Relaxed surfaces of Ca3MgNaRu2Si2 (P4/nmm)

Miller indices refer to the conventional cell with roughly a = 4.2 Å, c = 25.4 Å. A slab's termination, or an adsorbate's site, needn't be the most stable one. Unless it was free, the lattice is the bulk crystal's, which may come from another functional.

A (115) slab (24 Ca, 8 Mg, 8 Na, 16 Ru and 16 Si atoms), relaxed in r2SCAN+rVV10 with the first 32 atoms held:
72
Lattice="5.947 0 0 2.9735 29.358 0 0 0 27.0403" pbc="T T F"
Na 2.974 7.97 11.438
Ca 2.974 20.07 11.648
Ca 5.947 2.78 11.838
Ru 4.46 17.48 11.85
Ru 7.434 17.48 11.85
Si 2.974 26.382 11.906
Ca 2.974 14.803 12.002
Ca 5.947 27.349 12.474
Ca 5.947 10.013 12.638
Si 5.947 15.77 12.57
Ru 4.46 24.672 12.626
Ru 7.434 24.672 12.626
Ca 5.947 22.081 12.829
Na 2.974 4.823 13.038
Si 2.974 22.962 13.346
Mg 2.974 28.998 13.442
Mg 2.974 11.648 13.598
Si 2.974 17.684 13.695
Na 5.947 6.465 14.002
Ca 5.947 18.564 14.212
Ca 2.974 1.274 14.402
Ru 4.46 15.974 14.414
Ru 7.434 15.974 14.414
Si 5.947 24.876 14.47
Ca 5.947 13.297 14.566
Ca 2.974 25.843 15.038
Si 2.974 14.264 15.134
Ca 2.974 8.508 15.202
Ru 4.46 23.166 15.19
Ru 7.434 23.166 15.19
Ca 2.974 20.576 15.393
Na 5.947 3.317 15.602
Ca 5.947 12.889 7.756
Mg 2.974 14.624 8.672
Si 2.974 20.636 8.7
Na 5.947 9.337 8.907
Ca 5.947 21.535 8.898
Ca 5.947 16.376 9.431
Ru 4.507 19.019 9.378
Ru 7.387 19.019 9.378
Si 5.947 27.841 9.49
Ca 2.974 28.682 9.848
Si 2.974 17.314 9.977
Ca 2.974 11.497 10.099
Ca 2.974 23.636 10.091
Ru 4.457 26.183 10.13
Ru 7.437 26.183 10.13
Na 5.947 6.269 10.509
Si 5.947 24.478 10.753
Mg 2.974 0.999 10.975
Mg 5.947 13.216 11.056
Si 5.947 19.282 11.221
Si 5.947 21.364 15.819
Mg 5.947 27.43 15.984
Mg 5.947 10.289 16.065
Si 5.947 16.168 16.287
Na 2.974 5.019 16.532
Ru 1.49 14.463 16.91
Ru 4.457 14.463 16.91
Ca 2.974 17.01 16.949
Ca 2.974 29.149 16.941
Si 2.974 23.332 17.064
Ca 2.974 11.964 17.192
Si 5.947 12.805 17.55
Ca 5.947 24.27 17.609
Ru 4.507 21.627 17.663
Ru 7.387 21.627 17.663
Na 2.974 1.95 18.133
Ca 5.947 19.111 18.142
Si 2.974 20.01 18.34
Mg 2.974 26.022 18.369
Ca 5.947 27.757 19.284
